Relaxed structures from a DFT study of Ga on B's site in Al7BN8 (Cm)

They can include metastable forms and reference structures, such as a clean host or a free molecule. Learned potentials proposed many of the starting structures, and made any amorphous part.

A periodic cell (Al42B5GaN48), relaxed in r2SCAN:
96
Lattice="9.7657 0 0.0055 4.8829 -9.1373 0.0027 -0.0177 0 -10.5579" pbc="T T T"
Al -0.004 0 -10.552
Al 5.002 -6.084 -10.54
N 12.897 -6.091 -10.535
Al 9.886 -3.054 -10.536
N 8.015 -3.046 -10.537
N 3.118 -0.001 -10.52
Al 5 0.001 -10.539
Al 7.371 -7.598 -9.688
N 10.391 -7.588 -9.663
Al 12.255 -7.587 -9.665
Al 7.371 -1.552 -9.667
Al 2.488 -1.541 -9.69
N 5.508 -1.548 -9.666
N 5.486 -7.631 -9.631
Al 2.487 -4.612 -9.644
N 10.37 -4.597 -9.626
N 5.488 -4.541 -9.629
Al 7.37 -4.527 -9.642
N 10.369 -1.506 -9.628
Al 4.876 -7.582 -7.868
Al 9.887 -7.579 -7.881
N 8.004 -7.521 -7.921
Al 4.943 -4.585 -7.854
Al 9.826 -4.552 -7.85
N 3.122 -1.62 -7.925
Al 5.004 -1.557 -7.884
Al 9.759 -1.555 -7.864
N 12.743 -7.482 -7.805
N 3.029 -4.741 -7.797
N 7.912 -4.399 -7.794
N 7.859 -1.657 -7.808
N 5.45 -9.136 -7.017
N 5.536 -6.1 -6.998
N 10.592 -6.07 -7
B 12.209 -6.089 -7
Al 7.38 -6.028 -6.991
Al 2.497 -3.112 -6.993
N 5.709 -3.066 -7.003
B 7.326 -3.051 -7.002
N 10.419 -3.037 -6.995
Ga 2.508 -0.003 -7.015
N 5.49 0 -6.991
Al 7.365 -0.001 -6.975
N 12.753 -6.095 -5.393
N 7.87 -3.044 -5.396
Al 4.883 -6.099 -5.277
N 8.007 -6.096 -5.254
Al 9.888 -6.087 -5.251
Al 5.006 -3.05 -5.253
N 3.125 -3.042 -5.257
Al 9.765 -3.038 -5.273
Al 0.056 0.001 -5.232
Al 4.926 0 -5.217
N 7.958 -0.001 -5.229
N 3.055 -0.001 -5.147
N 5.498 -4.6 -4.359
Al 7.379 -4.594 -4.368
Al 2.496 -4.544 -4.371
N 10.381 -4.537 -4.357
N 5.49 -7.595 -4.347
Al 7.378 -7.562 -4.3
N 10.393 -7.613 -4.336
Al 12.258 -7.631 -4.346
Al 2.494 -1.576 -4.304
N 5.511 -1.523 -4.338
Al 7.376 -1.508 -4.348
N 10.373 -1.541 -4.345
Al 4.956 -7.624 -2.566
Al 9.844 -7.593 -2.565
Al 4.961 -4.561 -2.582
Al 9.842 -4.575 -2.58
Al 4.961 -1.544 -2.567
Al 9.841 -1.513 -2.563
N 12.809 -7.742 -2.507
N 7.926 -7.465 -2.48
N 7.926 -4.687 -2.53
N 3.045 -4.452 -2.533
N 3.043 -1.675 -2.484
N 7.929 -1.398 -2.509
N 10.591 -9.136 -1.736
N 5.712 -6.087 -1.735
B 7.352 -6.079 -1.711
N 10.436 -6.08 -1.711
Al 12.275 -6.09 -1.701
B 2.469 -3.06 -1.715
N 5.553 -3.056 -1.712
Al 7.392 -3.05 -1.703
N 10.595 -3.049 -1.732
N 0.672 0.001 -1.712
Al 2.512 -0.002 -1.698
B 7.346 -0.001 -1.718
N 7.869 -6.064 -0.144
N 2.986 -3.076 -0.147
N 7.884 -0.001 -0.125
Al 9.77 -6.086 0
Al 4.886 -3.051 -0.002

A periodic cell (Al42B5GaN48, charge +2), relaxed in r2SCAN:
96
Lattice="9.7657 0 0.0055 4.8829 -9.1373 0.0027 -0.0177 0 -10.5579" pbc="T T T"
N 7.996 -9.109 -10.541
Al 9.885 -9.129 -10.528
Al 14.613 -9.12 -10.543
Al 4.988 -6.069 -10.54
N 12.889 -6.082 -10.528
Al 4.874 -3.055 -10.547
Al 9.853 -3.062 -10.539
N 7.993 -3.018 -10.536
Al 2.403 -1.518 -9.96
N 10.375 -7.57 -9.682
Al 12.233 -7.571 -9.672
Al 7.355 -7.548 -9.746
N 5.481 -7.621 -9.643
Al 2.473 -4.612 -9.629
N 10.36 -4.588 -9.632
N 5.49 -4.537 -9.624
Al 7.365 -4.499 -9.639
N 5.425 -1.545 -9.605
Al 7.33 -1.544 -9.648
N 10.381 -1.502 -9.624
N 8.02 -7.401 -7.994
Al 4.83 -7.504 -7.904
Al 9.916 -7.548 -7.898
Al 4.949 -4.554 -7.852
Al 9.838 -4.523 -7.854
Al 9.749 -1.558 -7.866
N 12.736 -7.42 -7.82
N 3.04 -4.681 -7.798
N 7.928 -4.357 -7.796
N 7.864 -1.639 -7.81
Al 5.109 -1.506 -7.779
Ga 7.207 -8.88 -7.175
N 3.267 -1.425 -7.217
N 5.344 -9.085 -7.045
N 10.483 -9.06 -7.02
Al 12.313 -9.093 -6.982
N 5.531 -6.076 -6.993
B 12.189 -6.091 -7.001
Al 7.367 -5.956 -7.007
N 10.59 -6.04 -7.003
N 5.733 -3.066 -6.974
B 7.342 -3.042 -7.002
N 10.44 -3.011 -6.986
Al 2.496 -3.145 -6.86
N 3.198 -0.544 -5.693
N 12.732 -6.147 -5.379
N 7.889 -3.039 -5.398
Al 4.859 -6.102 -5.281
N 8.009 -6.086 -5.276
Al 9.891 -6.107 -5.261
Al 9.771 -3.054 -5.266
Al 5.008 -0.07 -5.304
N 3.146 -3.207 -5.164
Al 5.012 -3.098 -5.227
Al 0.051 -0.019 -5.225
N 7.968 -0.012 -5.223
N 10.325 -7.673 -4.361
N 5.515 -7.621 -4.351
Al 7.391 -4.551 -4.37
N 10.398 -1.549 -4.352
Al 12.222 -7.669 -4.344
N 5.523 -4.641 -4.34
N 10.362 -4.566 -4.349
Al 12.236 -4.642 -4.308
Al 2.495 -1.719 -4.332
N 5.526 -1.554 -4.341
Al 7.387 -1.517 -4.345
Al 7.295 -7.304 -4.164
Al 4.931 -7.636 -2.551
Al 9.86 -7.62 -2.566
Al 4.956 -4.558 -2.573
Al 9.829 -4.588 -2.577
Al 4.967 -1.545 -2.576
Al 9.843 -1.516 -2.568
N 12.793 -7.746 -2.511
N 7.953 -7.486 -2.479
N 7.914 -4.686 -2.525
N 3.035 -4.462 -2.494
N 3.047 -1.655 -2.515
N 7.934 -1.396 -2.508
Al 7.384 -9.129 -1.744
N 5.705 -6.089 -1.736
N 10.427 -6.094 -1.726
Al 12.261 -6.1 -1.684
B 7.329 -6.008 -1.681
B 2.447 -3.108 -1.746
N 5.542 -3.051 -1.703
N 10.59 -3.056 -1.73
Al 7.378 -3.035 -1.703
N 0.665 -0.005 -1.703
N 5.709 -0.017 -1.729
B 7.338 -0.017 -1.717
N 7.865 -6.024 -0.172
N 2.995 -3.089 -0.143
N 7.857 -0.004 -0.11
Al 9.769 -6.072 -0.017

A periodic cell (Al42B5GaN48, charge -2), relaxed in r2SCAN:
96
Lattice="9.7657 0 0.0055 4.8829 -9.1373 0.0027 -0.0177 0 -10.5579" pbc="T T T"
Al 9.864 -9.128 -10.538
Al 4.985 -6.106 -10.543
N 12.878 -6.088 -10.524
N 3.099 -0.015 -10.505
Al 7.363 -7.618 -9.659
N 10.379 -7.584 -9.651
N 5.487 -4.556 -9.655
Al 7.373 -4.536 -9.713
Al 2.489 -1.558 -9.686
Al 7.374 -1.555 -9.739
N 5.505 -1.547 -9.689
N 5.477 -7.646 -9.62
Al 12.244 -7.578 -9.641
Al 2.489 -4.604 -9.642
N 10.376 -4.594 -9.627
N 10.372 -1.518 -9.627
Al 4.874 -7.59 -7.859
Al 9.882 -7.587 -7.869
N 8 -7.533 -7.892
Al 4.946 -4.592 -7.876
Al 9.822 -4.548 -7.852
N 7.912 -4.422 -7.876
N 3.115 -1.623 -7.917
Al 5.003 -1.565 -7.906
N 7.856 -1.648 -7.887
Al 9.75 -1.57 -7.865
N 12.741 -7.485 -7.784
N 3.031 -4.745 -7.796
N 5.689 -3.074 -7.052
B 7.332 -3.06 -7.083
N 5.54 -6.101 -7.004
N 10.59 -6.077 -6.999
B 12.217 -6.1 -6.988
Al 7.388 -6.006 -6.98
Al 2.491 -3.118 -6.976
N 10.413 -3.043 -6.973
N 0.563 -0.008 -7.02
Ga 2.505 -0.008 -6.993
N 5.496 -0.015 -6.997
Al 7.374 -0.037 -6.966
N 7.844 -3.049 -5.617
N 12.773 -6.108 -5.395
Al 4.91 -6.091 -5.269
Al 5.045 -3.055 -5.265
N 3.148 -3.046 -5.255
N 8.01 -6.059 -5.237
Al 9.888 -6.09 -5.244
Al 9.706 -3.045 -5.214
Al 0.052 -0.008 -5.227
Al 4.957 -0.02 -5.207
N 7.956 -0.048 -5.211
N 7.963 -9.135 -5.143
Al 2.516 -4.551 -4.361
N 5.528 -4.598 -4.365
N 10.415 -4.563 -4.368
N 10.41 -1.524 -4.364
Al 12.267 -7.655 -4.338
N 5.497 -7.601 -4.35
N 10.399 -7.62 -4.336
Al 7.389 -7.548 -4.291
Al 7.454 -4.463 -4.29
Al 2.515 -1.577 -4.292
Al 7.453 -1.65 -4.272
N 5.544 -1.537 -4.341
Al 4.941 -7.655 -2.564
Al 9.829 -7.574 -2.562
Al 5.009 -4.58 -2.583
Al 9.748 -4.511 -2.614
Al 9.746 -1.59 -2.604
Al 5.009 -1.539 -2.568
N 12.8 -7.675 -2.504
N 7.919 -7.543 -2.471
N 3.079 -4.443 -2.526
N 3.076 -1.688 -2.476
N 7.867 -4.915 -2.433
N 7.871 -1.185 -2.411
Al 7.48 -3.057 -1.908
N 10.561 -9.093 -1.719
B 12.223 -9.069 -1.693
B 7.348 -6.163 -1.689
N 5.684 -6.144 -1.718
N 10.418 -6.042 -1.725
Al 12.259 -6.05 -1.705
B 2.494 -3.065 -1.72
N 5.597 -3.063 -1.735
N 10.643 -3.055 -1.718
N 0.652 -0.05 -1.726
Al 2.494 -0.048 -1.698
N 12.763 -9.092 -0.087
N 7.868 -6.12 -0.11
N 3.017 -3.081 -0.138
N 8.037 -3.053 -0.066
Al 9.764 -6.085 -0.01
Al 4.92 -3.058 -0.036
Al 9.902 -3.058 0.001
Al 0.007 -0.013 -0.005

A periodic cell (Al42B5GaN48, charge -1, atomic moments summing to 0.4 μB), relaxed in r2SCAN:
96
Lattice="9.7657 0 0.0055 4.8829 -9.1373 0.0027 -0.0177 0 -10.5579" pbc="T T T"
N 7.988 -9.133 -10.506
Al 5 -6.085 -10.55
N 8.003 -3.055 -10.53
Al 9.875 -3.047 -10.537
Al 4.987 -0.01 -10.541
Al 7.369 -7.591 -9.685
N 10.387 -7.594 -9.676
Al 12.253 -7.59 -9.704
Al 2.487 -4.612 -9.683
N 5.498 -1.556 -9.66
Al 7.361 -1.564 -9.655
Al 2.48 -1.534 -9.674
N 5.484 -7.628 -9.63
N 10.368 -4.594 -9.638
N 5.487 -4.547 -9.627
Al 7.368 -4.537 -9.64
N 10.36 -1.501 -9.623
Al 4.871 -7.577 -7.867
Al 9.885 -7.579 -7.894
N 8 -7.524 -7.918
Al 4.937 -4.591 -7.853
Al 9.824 -4.554 -7.861
N 3.117 -1.614 -7.908
Al 5 -1.559 -7.878
Al 9.755 -1.555 -7.86
N 12.739 -7.492 -7.849
N 3.025 -4.733 -7.841
N 7.909 -4.401 -7.792
N 7.857 -1.659 -7.797
N 5.444 -9.136 -7.016
N 10.373 -9.134 -6.992
Al 12.25 -9.124 -6.968
N 5.531 -6.1 -6.983
N 10.58 -6.071 -7.027
B 12.212 -6.091 -7.045
Al 7.375 -6.03 -6.982
Al 2.5 -3.125 -6.99
N 5.707 -3.067 -7.002
B 7.33 -3.048 -6.995
N 10.42 -3.041 -7
Ga 2.502 0 -7.002
N 12.737 -6.096 -5.52
N 7.88 -3.042 -5.395
N 8.02 -6.099 -5.254
Al 9.909 -6.089 -5.258
Al 5.003 -3.053 -5.25
Al 9.78 -3.047 -5.27
Al 9.826 -9.131 -5.209
N 12.837 -9.115 -5.216
Al 4.852 -6.101 -5.243
N 3.123 -3.065 -5.249
Al 0.052 -0.001 -5.229
N 3.069 -0.007 -5.145
N 5.507 -7.612 -4.356
N 5.515 -4.589 -4.367
Al 7.388 -4.597 -4.363
N 10.399 -4.543 -4.359
Al 7.386 -7.566 -4.296
N 10.411 -7.61 -4.337
Al 12.299 -7.563 -4.308
Al 2.537 -4.611 -4.333
Al 2.497 -1.587 -4.299
N 5.511 -1.525 -4.338
Al 7.378 -1.498 -4.345
N 10.373 -1.543 -4.345
Al 4.905 -7.587 -2.587
Al 9.868 -7.602 -2.564
Al 4.91 -4.603 -2.601
Al 9.867 -4.571 -2.58
Al 4.949 -1.56 -2.565
Al 9.83 -1.499 -2.561
N 7.943 -7.461 -2.478
N 7.944 -4.698 -2.527
N 3.01 -4.32 -2.474
N 3.034 -1.635 -2.478
N 7.921 -1.443 -2.507
N 12.774 -7.876 -2.448
Al 12.325 -6.091 -1.809
N 5.543 -9.111 -1.717
Al 7.384 -9.116 -1.692
N 5.737 -6.09 -1.725
B 7.367 -6.081 -1.713
N 10.463 -6.082 -1.724
N 5.539 -3.084 -1.722
Al 7.38 -3.078 -1.702
B 2.465 -3.021 -1.703
N 10.575 -3.023 -1.723
N 5.69 -0.03 -1.73
B 7.343 -0.047 -1.703
N 7.887 -6.065 -0.14
N 2.982 -3.048 -0.127
N 7.878 -0.033 -0.106
Al 4.89 -9.134 0.002
Al 9.789 -6.087 -0.019
N 12.914 -6.093 -0.026
Al 4.881 -3.058 -0.007

A periodic cell (Al105B14GaN120), relaxed in r2SCAN:
240
Lattice="9.7746 -9.1373 5.2844 -9.7746 -9.1373 -5.2844 4.8652 -9.1373 -10.5552" pbc="T T T"
N -1.771 -19.906 -13.212
Al -4.896 -16.709 -13.153
N -1.771 -16.644 -13.212
Al 0.054 -22.868 -13.133
Al 0.054 -13.681 -13.133
N 0.824 -21.343 -12.282
Ga -2.39 -18.275 -12.295
N 0.595 -18.274 -12.268
N -4.243 -15.227 -12.277
Al -2.398 -15.156 -12.269
N 0.824 -15.205 -12.282
N 2.972 -21.327 -10.672
N 2.972 -15.222 -10.672
N -1.921 -12.179 -10.679
Al -4.906 -15.234 -10.559
Al -0.023 -12.182 -10.555
N 3.119 -24.365 -10.531
Al 0.115 -21.321 -10.531
Al 4.868 -21.321 -10.55
Al 0.028 -18.274 -10.495
N 3.11 -18.274 -10.531
N -1.768 -15.232 -10.533
Al 0.115 -15.228 -10.53
Al 4.868 -15.229 -10.55
N 3.119 -12.183 -10.531
Al 4.866 -9.137 -10.543
N -1.841 -18.274 -10.413
N 5.484 -25.906 -9.632
Al 2.477 -22.877 -9.64
N 5.486 -22.818 -9.63
N 0.625 -19.793 -9.615
Al 2.497 -19.775 -9.635
N 5.478 -19.82 -9.631
N 0.626 -16.757 -9.615
Al 2.497 -16.774 -9.634
N -4.29 -16.728 -9.629
Al -2.404 -16.695 -9.577
N 5.478 -16.729 -9.63
N -4.282 -13.737 -9.642
Al -2.401 -13.734 -9.641
N 0.596 -13.677 -9.633
Al 2.478 -13.672 -9.64
N 5.486 -13.731 -9.63
N 0.588 -10.685 -9.637
Al 2.463 -10.696 -9.649
N 5.484 -10.643 -9.632
Al 4.942 -22.848 -7.853
Al 4.944 -19.785 -7.85
Al 4.944 -16.765 -7.85
Al -4.819 -13.699 -7.864
Al 0.061 -13.72 -7.854
Al 4.941 -13.701 -7.853
Al -4.819 -10.673 -7.863
Al 4.879 -10.702 -7.869
Al 0.062 -10.648 -7.856
N 3.024 -22.966 -7.797
N 7.912 -22.668 -7.795
N 7.91 -19.911 -7.794
Al 0.068 -19.815 -7.842
Al 9.827 -19.804 -7.848
N 3.03 -19.672 -7.79
N 3.031 -16.877 -7.79
Al 0.068 -16.734 -7.842
Al 9.827 -16.745 -7.848
N -1.851 -16.607 -7.756
N 7.91 -16.638 -7.794
N 7.912 -13.882 -7.795
N -1.854 -13.832 -7.796
N 3.024 -13.583 -7.797
N -6.737 -10.787 -7.806
N 2.985 -10.804 -7.804
N -1.856 -10.534 -7.801
N 2.984 -7.47 -7.804
N 0.652 -21.325 -6.981
Al 2.492 -21.321 -6.977
N 5.696 -21.315 -7.011
B 7.329 -21.304 -6.997
N 10.419 -21.312 -6.984
N 0.812 -18.275 -7.006
B 2.445 -18.275 -6.99
N 5.531 -18.275 -6.988
Al 7.37 -18.275 -6.973
N 10.581 -18.275 -7.004
N -4.071 -15.228 -7.01
B -2.437 -15.226 -6.98
N 0.653 -15.224 -6.981
Al 2.492 -15.228 -6.976
N 5.695 -15.234 -7.011
B 7.329 -15.245 -6.997
N 10.418 -15.236 -6.985
Al 7.377 -12.256 -6.985
B -7.318 -12.197 -7.013
N -4.231 -12.187 -7.005
Al -2.391 -12.183 -6.985
N 0.801 -12.187 -7.01
B 2.426 -12.185 -6.998
N 5.532 -12.184 -6.993
N -4.07 -9.137 -7.022
B -2.438 -9.137 -7.002
N 0.645 -9.137 -6.992
Al 2.489 -9.137 -6.976
N 5.43 -9.137 -7.013
N 2.971 -18.274 -5.394
N 12.738 -18.274 -5.384
N -1.912 -15.225 -5.384
N 7.853 -15.232 -5.394
N -6.786 -12.209 -5.439
N 2.967 -12.179 -5.399
N -1.9 -9.137 -5.409
N 2.967 -6.094 -5.4
N 3.131 -21.321 -5.253
Al 5.008 -21.321 -5.252
Al 4.872 -18.274 -5.273
Al -0.012 -15.227 -5.268
N 3.131 -15.228 -5.252
Al 5.008 -15.227 -5.253
Al 9.751 -15.23 -5.271
Al -4.885 -12.188 -5.289
N -1.754 -12.19 -5.26
Al 0.119 -12.188 -5.253
Al 4.869 -12.177 -5.275
N -6.636 -9.137 -5.253
Al -4.75 -9.137 -5.262
Al -0.006 -9.137 -5.275
Al 0.119 -6.086 -5.253
Al 0.123 -18.274 -5.247
N 8.007 -18.275 -5.249
Al 9.881 -18.274 -5.25
N 8.006 -12.179 -5.249
N 3.073 -9.136 -5.23
Al 4.934 -9.136 -5.218
N 0.608 -19.823 -4.352
Al 2.49 -19.831 -4.363
N 5.49 -19.772 -4.356
Al 7.371 -19.765 -4.36
Al -2.394 -16.783 -4.356
N 5.49 -16.776 -4.356
Al 7.371 -16.784 -4.36
N 0.609 -16.725 -4.352
Al 2.49 -16.718 -4.363
N 10.363 -16.726 -4.353
Al 12.237 -16.716 -4.365
N -4.28 -13.681 -4.356
Al -2.396 -13.671 -4.361
N 0.61 -13.731 -4.353
Al 2.49 -13.736 -4.369
N 5.493 -13.674 -4.358
Al 7.374 -13.678 -4.357
Al -7.272 -10.675 -4.425
N -4.243 -10.688 -4.387
Al -2.373 -10.69 -4.379
Al 2.467 -10.635 -4.353
Al -7.272 -7.6 -4.424
N -4.243 -7.586 -4.387
Al -2.373 -7.584 -4.379
Al 2.467 -7.638 -4.353
N 0.61 -4.543 -4.353
Al 2.489 -4.538 -4.368
N 10.371 -13.734 -4.349
N 5.484 -10.682 -4.345
Al 7.37 -10.716 -4.292
N 0.59 -10.639 -4.348
N 0.59 -7.634 -4.348
Al 0.075 -16.764 -2.573
Al 9.836 -16.764 -2.571
Al 4.955 -16.738 -2.579
Al 0.073 -13.692 -2.577
Al 4.956 -13.712 -2.58
Al 9.835 -13.692 -2.57
Al -4.753 -10.695 -2.608
Al 0.059 -10.669 -2.569
Al 4.946 -10.649 -2.565
Al -4.753 -7.578 -2.608
Al 0.059 -7.605 -2.569
Al 4.946 -7.624 -2.565
Al 0.073 -4.582 -2.577
N -1.842 -16.878 -2.514
N 7.918 -16.877 -2.517
N 3.038 -16.624 -2.521
N 3.038 -13.821 -2.529
N -1.842 -13.583 -2.519
N 7.92 -13.579 -2.511
N -1.858 -10.783 -2.517
N 7.923 -10.804 -2.472
N 3.031 -10.534 -2.515
N 3.031 -7.74 -2.515
N -1.858 -7.491 -2.517
N -1.842 -4.691 -2.519
N 3.038 -4.453 -2.529
N 0.664 -18.274 -1.705
Al 2.506 -18.274 -1.703
Al -2.382 -15.23 -1.701
N 0.823 -15.225 -1.737
B 2.457 -15.215 -1.728
N 5.544 -15.224 -1.721
Al 7.383 -15.228 -1.701
N 10.575 -15.225 -1.726
B 12.2 -15.226 -1.714
B -2.423 -12.197 -1.71
N 0.657 -12.18 -1.712
Al 2.497 -12.181 -1.701
N 5.704 -12.183 -1.725
B 7.337 -12.185 -1.696
Al -2.403 -9.137 -1.699
N 0.818 -9.137 -1.732
B 2.449 -9.137 -1.713
N 5.54 -9.137 -1.706
Al 7.382 -9.137 -1.683
B -2.423 -6.077 -1.711
N 0.657 -6.094 -1.712
Al 2.497 -6.093 -1.701
Al -2.382 -3.044 -1.701
N 0.823 -3.049 -1.737
N 2.988 -15.203 -0.155
N 7.862 -12.186 -0.1
N 2.979 -9.137 -0.117
Al 0.128 -15.223 0.019
Al 4.89 -15.224 -0.005
N 8.021 -15.221 0.025
N 3.137 -12.174 0.023
Al 5.013 -12.18 0.03
Al 9.762 -12.185 0.016
Al 0.125 -9.137 0.022
Al 4.878 -9.137 0.01
N 8.02 -9.137 0.041
N 3.137 -6.101 0.023
Al 5.014 -6.094 0.03
Al 0.129 -3.052 0.019
Al 2.503 -13.663 0.911
N 5.495 -13.73 0.929
Al 7.378 -13.74 0.924
Al 2.495 -10.688 0.917
N 5.5 -10.633 0.93
Al 7.381 -10.627 0.928
Al 2.495 -7.587 0.917
N 5.499 -7.641 0.93
Al 2.502 -4.612 0.91
Al 9.85 -10.647 2.712
N 7.933 -10.534 2.771
B 7.346 -9.137 3.571

A periodic cell (Al105B14GaN120, charge -2), relaxed in r2SCAN:
240
Lattice="9.7746 -9.1373 5.2844 -9.7746 -9.1373 -5.2844 4.8652 -9.1373 -10.5552" pbc="T T T"
N -1.763 -19.921 -13.205
N -1.766 -16.665 -13.196
Al 0.05 -13.686 -13.154
Al 0.067 -22.869 -13.134
Al -4.899 -16.725 -13.147
N 0.842 -21.348 -12.284
Ga -2.394 -18.291 -12.283
N 0.607 -18.283 -12.273
N -4.242 -15.231 -12.288
Al -2.399 -15.159 -12.284
N 0.82 -15.211 -12.295
N 3 -21.331 -10.681
N 2.972 -15.23 -10.695
N -1.924 -12.184 -10.688
Al -4.903 -15.243 -10.566
Al 4.867 -15.223 -10.551
Al -0.029 -12.187 -10.574
N 3.115 -12.188 -10.558
N 3.117 -24.38 -10.526
Al 0.125 -21.327 -10.532
Al 0.042 -18.284 -10.496
N 3.108 -18.272 -10.529
N -1.769 -15.236 -10.545
Al 0.113 -15.237 -10.544
Al 4.866 -9.152 -10.544
N -1.823 -18.279 -10.411
Al -2.402 -13.739 -9.652
N 0.589 -13.684 -9.66
Al 2.472 -13.685 -9.674
N 0.58 -10.687 -9.666
Al 2.457 -10.693 -9.684
N 5.478 -25.929 -9.621
Al 2.498 -22.877 -9.648
N 5.493 -22.828 -9.647
N 0.647 -19.801 -9.62
Al 2.517 -19.784 -9.641
N 5.484 -19.822 -9.645
N 0.629 -16.759 -9.62
Al 2.501 -16.772 -9.631
N -4.289 -16.733 -9.639
Al -2.407 -16.702 -9.583
N 5.472 -16.716 -9.62
N -4.282 -13.739 -9.649
N 5.493 -13.728 -9.632
N 5.489 -10.656 -9.631
Al 4.953 -22.853 -7.872
Al 4.959 -19.787 -7.866
Al 9.822 -19.809 -7.87
Al 9.838 -16.745 -7.861
Al -4.812 -13.707 -7.867
Al 0.056 -13.73 -7.875
Al 4.934 -13.699 -7.85
N 3.022 -13.614 -7.867
N 2.979 -10.788 -7.873
Al -4.809 -10.676 -7.867
Al 4.869 -10.719 -7.865
Al 0.06 -10.648 -7.878
N 3.038 -22.967 -7.805
N 7.908 -22.668 -7.817
N 7.908 -19.923 -7.819
Al 0.079 -19.822 -7.848
N 3.047 -19.676 -7.796
N 3.032 -16.875 -7.783
Al 4.943 -16.759 -7.842
Al 0.069 -16.739 -7.845
N -1.852 -16.616 -7.763
N 7.921 -16.632 -7.786
N 7.921 -13.883 -7.787
N -1.86 -13.848 -7.81
N -6.727 -10.808 -7.808
N -1.857 -10.541 -7.818
N 2.984 -7.479 -7.795
N 0.769 -12.192 -7.067
B 2.42 -12.187 -7.071
N 0.669 -21.331 -6.986
Al 2.507 -21.324 -6.984
N 5.696 -21.32 -7.024
B 7.333 -21.313 -7.027
N 10.415 -21.317 -7.002
N 0.82 -18.279 -7.014
B 2.454 -18.267 -6.99
N 5.537 -18.278 -6.995
Al 7.375 -18.281 -6.993
N 10.578 -18.281 -7.018
N -4.067 -15.236 -7.013
B -2.43 -15.239 -6.989
N 0.652 -15.227 -6.992
Al 2.496 -15.207 -6.962
N 5.701 -15.235 -7.01
B 7.341 -15.244 -6.995
N 10.435 -15.241 -6.989
Al 7.359 -12.264 -6.968
B -7.3 -12.202 -7.024
N -4.218 -12.193 -7.012
Al -2.376 -12.192 -6.99
N 5.519 -12.192 -6.972
Al 2.498 -9.17 -6.963
N -4.06 -9.142 -7.026
B -2.429 -9.142 -7.009
N 0.652 -9.145 -7.004
N 5.43 -9.149 -7.014
N 2.924 -12.183 -5.618
N 2.977 -18.27 -5.401
N 12.737 -18.275 -5.405
N -1.895 -15.228 -5.39
N 7.873 -15.236 -5.394
N -6.773 -12.213 -5.443
N -1.879 -9.144 -5.418
N 2.972 -6.11 -5.405
N 3.136 -21.326 -5.256
Al 5.012 -21.326 -5.265
Al 0.129 -18.276 -5.256
Al 4.874 -18.273 -5.279
N 8.004 -18.276 -5.264
Al 9.877 -18.274 -5.266
Al 0.017 -15.217 -5.264
Al 4.997 -15.226 -5.252
Al 9.765 -15.233 -5.274
Al -4.868 -12.192 -5.292
N -1.733 -12.196 -5.271
Al 0.161 -12.192 -5.272
Al 0.028 -9.155 -5.274
Al -4.743 -9.147 -5.267
Al 0.122 -6.092 -5.264
N 3.127 -15.191 -5.234
Al 4.795 -12.183 -5.218
N 8.022 -12.183 -5.245
N -6.631 -9.162 -5.244
N 3.065 -9.185 -5.207
Al 4.92 -9.15 -5.218
N 0.62 -19.826 -4.359
Al 2.501 -19.828 -4.367
N 5.491 -19.777 -4.365
Al 7.371 -19.765 -4.373
Al -2.381 -16.787 -4.371
N 5.495 -16.783 -4.362
Al 7.372 -16.783 -4.367
N 0.612 -16.733 -4.353
Al 2.5 -16.697 -4.353
N 10.366 -16.736 -4.356
Al 12.24 -16.729 -4.359
N -4.261 -13.685 -4.357
Al -2.367 -13.674 -4.363
N 0.631 -13.727 -4.359
N 5.512 -13.699 -4.37
Al 7.37 -13.682 -4.356
N 10.393 -13.739 -4.354
Al -7.269 -10.692 -4.417
N -4.224 -10.695 -4.388
Al -2.344 -10.698 -4.384
N 0.613 -10.651 -4.355
N 5.505 -10.668 -4.362
Al -7.274 -7.629 -4.405
N -4.235 -7.595 -4.395
Al -2.364 -7.591 -4.397
N 0.592 -7.633 -4.353
Al 2.499 -4.551 -4.373
N 0.621 -4.549 -4.361
Al 2.555 -13.606 -4.294
Al 2.538 -10.773 -4.273
Al 7.366 -10.723 -4.288
Al 2.474 -7.67 -4.342
Al 0.075 -16.787 -2.574
Al 9.837 -16.769 -2.572
Al 4.95 -16.736 -2.582
Al 0.122 -13.704 -2.581
Al 4.857 -13.655 -2.612
Al 9.846 -13.697 -2.576
Al -4.741 -10.706 -2.611
Al 0.108 -10.665 -2.574
Al 4.847 -10.716 -2.602
Al -4.747 -7.59 -2.618
Al 0.055 -7.588 -2.574
Al 4.938 -7.64 -2.571
Al 0.071 -4.579 -2.588
N -1.843 -16.892 -2.523
N 7.921 -16.881 -2.523
N 3.043 -16.71 -2.52
N -1.819 -13.588 -2.52
N 7.944 -13.59 -2.521
N -1.837 -10.785 -2.522
N 7.946 -10.816 -2.477
N 3.031 -7.662 -2.513
N -1.864 -7.489 -2.532
N -1.844 -4.695 -2.536
N 3.044 -4.436 -2.532
N 2.977 -14.047 -2.433
N 2.97 -10.31 -2.406
Al 2.583 -12.182 -1.902
N 0.662 -18.301 -1.704
Al 2.507 -18.31 -1.699
N 0.789 -15.275 -1.721
B 2.454 -15.276 -1.705
Al -2.36 -15.235 -1.706
N 5.53 -15.205 -1.743
Al 7.365 -15.219 -1.717
N 10.585 -15.23 -1.733
B 12.208 -15.246 -1.717
B -2.398 -12.204 -1.717
N 0.698 -12.184 -1.735
N 5.75 -12.188 -1.718
B 7.342 -12.186 -1.702
N 5.529 -9.165 -1.729
Al 7.366 -9.161 -1.698
Al -2.387 -9.143 -1.707
N 0.782 -9.092 -1.717
B 2.441 -9.077 -1.691
B -2.425 -6.085 -1.726
N 0.655 -6.077 -1.711
Al 2.498 -6.062 -1.697
N 0.825 -3.054 -1.743
Al -2.385 -3.048 -1.725
N 2.983 -15.257 -0.114
N 3.141 -12.18 -0.053
N 7.882 -12.193 -0.092
N 2.976 -9.093 -0.067
Al 0.129 -15.245 0.023
Al 4.882 -15.233 -0.025
N 8.023 -15.226 0.009
Al 0.042 -12.189 -0.029
Al 5.01 -12.184 0.002
Al 9.773 -12.189 0.011
Al 0.125 -9.126 0.027
Al 4.873 -9.139 -0.01
N 8.025 -9.143 0.026
N 3.139 -6.085 0.031
Al 5.018 -6.096 0.025
Al 0.127 -3.056 0.013
Al 2.512 -13.665 0.856
N 5.494 -13.737 0.915
Al 7.376 -13.746 0.907
Al 2.506 -10.697 0.863
N 5.502 -10.637 0.916
Al 7.381 -10.634 0.911
Al 2.494 -7.569 0.936
N 5.514 -7.643 0.918
Al 2.506 -4.603 0.92
Al 9.849 -10.659 2.702
N 7.931 -10.539 2.753
B 7.348 -9.136 3.554
